Relaxed surfaces of CuVO3 (R-3)

Miller indices refer to the conventional cell with roughly a = 4.9 Å, c = 14.1 Å. A slab's termination, or an adsorbate's site, needn't be the most stable one. Unless it was free, the lattice is the bulk crystal's, which may come from another functional.

A (0001) slab with CO added as an adsorbate (CCu12O37V12), relaxed in r2SCAN+U with the first 18 atoms held:
62
Lattice="0 8.5422 0 -7.3978 4.2711 0 0 0 23.2185" pbc="T T F"
Cu -0.004 0.006 6.533
Cu -2.471 4.277 6.532
Cu -4.937 8.548 6.531
O -1.576 2.677 6.949
O -1.531 5.853 6.95
O -4.304 4.305 6.951
O -6.463 5.853 6.952
O -4.042 6.949 6.951
O -6.769 8.576 6.952
O -1.838 8.575 6.953
O -3.997 10.123 6.951
O -6.507 11.219 6.952
V -4.935 2.855 7.708
V -0.006 2.855 7.707
V -2.47 7.124 7.707
V -2.472 1.429 8.294
V -4.938 5.703 8.295
V -0.004 5.702 8.294
O -0.881 1.577 9.082
O -3.392 2.732 9.088
O -5.6 4.245 9.078
O -0.67 4.245 9.078
O -3.346 5.85 9.085
O -5.856 7.004 9.09
O -0.926 7.003 9.091
O -3.136 8.516 9.081
O -5.812 10.12 9.083
Cu -7.389 4.274 10.008
Cu -2.457 4.287 10.011
Cu -4.912 8.553 10.014
Cu -4.915 2.844 10.699
Cu -7.384 7.112 10.709
Cu -2.454 7.109 10.725
O -1.782 2.891 11.611
O -3.989 4.4 11.618
O -6.497 5.53 11.611
O -1.555 5.541 11.649
O -6.433 8.668 11.605
O -1.517 8.671 11.634
O -4.025 9.824 11.626
O -6.696 11.414 11.623
O -4.243 7.148 11.652
V -2.442 1.446 12.408
V -4.912 5.677 12.418
V -7.335 9.968 12.413
V -7.389 4.322 13.008
V -2.397 4.289 13.017
V -4.926 8.528 13.017
O -0.869 1.353 13.737
O -3.061 2.829 13.746
O -5.62 7.113 13.733
O -0.608 7.123 13.741
O -0.834 4.384 13.751
O -5.81 4.46 13.769
O -3.373 5.543 13.762
O -3.352 8.721 13.765
O -5.854 9.83 13.756
Cu -4.888 2.864 14.155
Cu -2.432 7.127 14.16
Cu -7.369 7.121 14.716
C -7.364 7.082 16.495
O -7.368 7.039 17.631

A (0001) slab with H2O added as an adsorbate (Cu12H2O37V12), relaxed in r2SCAN+U with the first 18 atoms held:
63
Lattice="0 8.5422 0 -7.3978 4.2711 0 0 0 23.2185" pbc="T T F"
Cu -0.004 0.006 6.533
Cu -2.471 4.277 6.532
Cu -4.937 8.548 6.531
O -1.576 2.677 6.949
O -1.531 5.853 6.95
O -4.304 4.305 6.951
O -6.463 5.853 6.952
O -4.042 6.949 6.951
O -6.769 8.576 6.952
O -1.838 8.575 6.953
O -3.997 10.123 6.951
O -6.507 11.219 6.952
V -4.935 2.855 7.708
V -0.006 2.855 7.707
V -2.47 7.124 7.707
V -2.472 1.429 8.294
V -4.938 5.703 8.295
V -0.004 5.702 8.294
O -0.881 1.583 9.088
O -3.391 2.733 9.091
O -5.6 4.245 9.073
O -0.669 4.245 9.074
O -3.347 5.855 9.09
O -5.854 7.003 9.092
O -0.926 7.002 9.09
O -3.14 8.518 9.076
O -5.812 10.125 9.087
Cu -7.384 4.268 10.003
Cu -2.455 4.272 10.008
Cu -4.915 8.546 10.017
Cu -0.011 2.806 10.71
Cu -2.488 7.077 10.712
Cu -4.93 11.345 10.705
O -1.799 2.84 11.644
O -4.013 4.347 11.638
O -6.512 5.493 11.616
O -1.585 5.489 11.624
O -6.456 8.618 11.613
O -1.543 8.623 11.619
O -4.04 9.774 11.648
O -6.722 11.372 11.623
O -4.258 7.103 11.676
V -4.935 5.635 12.435
V -7.367 9.916 12.411
V -2.441 9.925 12.433
V -2.418 4.262 13.002
V -4.937 8.502 13.019
V -0.002 8.513 12.993
O -0.907 1.248 13.735
O -0.86 4.391 13.746
O -0.627 7.056 13.743
O -3.033 2.788 13.824
O -5.828 4.415 13.772
O -3.393 5.497 13.782
O -5.614 7.069 13.769
O -3.369 8.688 13.794
O -5.873 9.796 13.755
Cu -4.889 11.364 14.132
Cu -2.457 7.088 14.151
Cu -7.315 7.074 14.535
H -2.073 2.599 15.441
O -1.314 2.73 16.051
H -1.449 3.61 16.418
